Relaxed structures from a DFT study of gaseous Ru(CO)3(NMe3); name: tricarbonyl(trimethylamine)ruthenium

They can include metastable forms and fragments. An ion may have rearranged or come apart. Learned potentials proposed many of the starting structures.

The neutral form of Ru(CO)3(NMe3) (6 C, 9 H, 1 N, 3 O and 1 Ru atoms, singlet), relaxed in ωB97X-D3(BJ):
20
pbc="F F F"
Ru 0.927 -0.501 -1.101
C -0.4 -1.702 -1.735
O -1.258 -2.252 -2.274
C 1.463 1.272 -1.52
O 1.615 2.333 -1.944
C 2.107 -1.148 -2.387
O 2.861 -1.567 -3.145
C 0.563 0.944 1.543
N -0.278 0.127 0.645
C -1.451 0.913 0.217
C -0.729 -1.07 1.383
H 1.471 0.383 1.805
H 0.013 1.197 2.469
H 0.858 1.87 1.034
H -1.116 1.803 -0.331
H -2.051 1.225 1.092
H -2.074 0.306 -0.454
H -1.255 -0.781 2.311
H -1.405 -1.66 0.753
H 0.141 -1.691 1.64

The cation of Ru(CO)3(NMe3) (6 C, 9 H, 1 N, 3 O and 1 Ru atoms, charge +1, doublet), relaxed in ωB97X-D3(BJ):
20
pbc="F F F"
Ru -1.087 0.649 0.845
C -2.425 1.473 1.954
O -3.213 1.957 2.608
C 0.167 0.742 2.388
O 0.844 0.814 3.288
C -2.431 0.611 -0.621
O -3.232 0.614 -1.416
C 0.889 -1.55 0.258
N 0.459 -0.286 -0.39
C 0.009 -0.61 -1.768
C 1.611 0.644 -0.493
H 1.334 -1.342 1.24
H 1.639 -2.066 -0.363
H 0.02 -2.211 0.387
H -0.296 0.309 -2.287
H -0.834 -1.312 -1.73
H 0.831 -1.077 -2.335
H 2.044 0.825 0.5
H 2.394 0.218 -1.143
H 1.276 1.599 -0.922

The anion of Ru(CO)3(NMe3) (6 C, 9 H, 1 N, 3 O and 1 Ru atoms, charge -1, doublet), relaxed in ωB97X-D3(BJ):
20
pbc="F F F"
Ru 0.821 -0.435 -1.224
C -0.52 -1.404 -2.098
O -1.289 -1.911 -2.829
C 1.295 1.266 -1.843
O 1.545 2.254 -2.43
C 2.238 -1.322 -2.017
O 3.091 -1.841 -2.635
C 0.576 0.96 1.559
N -0.306 0.139 0.726
C -1.516 0.889 0.385
C -0.66 -1.094 1.433
H 1.499 0.403 1.769
H 0.083 1.235 2.518
H 0.849 1.87 1.009
H -1.237 1.789 -0.179
H -2.078 1.18 1.299
H -2.155 0.271 -0.26
H -1.189 -0.875 2.387
H -1.301 -1.709 0.787
H 0.254 -1.666 1.645

The neutral form of Ru(CO)2(NMe3) (5 C, 9 H, 1 N, 2 O and 1 Ru atoms, singlet), relaxed in ωB97X-D3(BJ):
18
pbc="F F F"
Ru 0.466 1.577 -0.147
C 1.424 1.246 -1.616
O 2.037 0.989 -2.569
C 0.982 3.336 -0.301
O 1.299 4.444 -0.387
C -1.068 -0.238 1.47
N -0.278 -0.446 0.247
C -1.135 -0.935 -0.845
C 0.821 -1.393 0.498
H -1.533 -1.177 1.825
H -1.869 0.491 1.269
H -0.415 0.149 2.268
H -1.931 -0.205 -1.043
H -1.585 -1.912 -0.584
H -0.532 -1.043 -1.756
H 0.426 -2.383 0.798
H 1.42 -1.501 -0.416
H 1.471 -1.001 1.291

The cation of Ru(CO)2(NMe3) (5 C, 9 H, 1 N, 2 O and 1 Ru atoms, charge +1, doublet), relaxed in ωB97X-D3(BJ):
18
pbc="F F F"
Ru 0.527 1.364 -0.08
C 1.403 1.349 -1.741
O 1.926 1.311 -2.749
C 1.087 3.193 0.182
O 1.409 4.265 0.352
C -0.881 -0.002 1.34
N -0.283 -0.556 0.12
C -1.277 -1.005 -0.879
C 0.734 -1.596 0.394
H -0.682 -0.608 2.235
H -1.959 0.172 1.231
H -0.426 1.019 1.622
H -1.971 -0.184 -1.104
H -1.842 -1.873 -0.502
H -0.748 -1.287 -1.798
H 0.263 -2.497 0.819
H 1.239 -1.855 -0.545
H 1.479 -1.208 1.104

The anion of Ru(CO)2(NMe3) (5 C, 9 H, 1 N, 2 O and 1 Ru atoms, charge -1, doublet), relaxed in ωB97X-D3(BJ):
18
pbc="F F F"
Ru -1.635 -0.321 0.407
C -2.297 0.793 -0.852
O -2.86 1.484 -1.629
C -3.279 -0.817 0.999
O -4.39 -1.07 1.302
C 1.384 -0.842 1.051
N 0.611 -0.071 0.074
C 0.93 1.354 0.198
C 0.904 -0.541 -1.282
H 1.116 -1.905 0.971
H 1.129 -0.505 2.065
H 2.479 -0.722 0.885
H 0.35 1.92 -0.542
H 0.635 1.706 1.197
H 2.017 1.534 0.045
H 1.989 -0.447 -1.511
H 0.599 -1.593 -1.375
H 0.319 0.044 -2.002
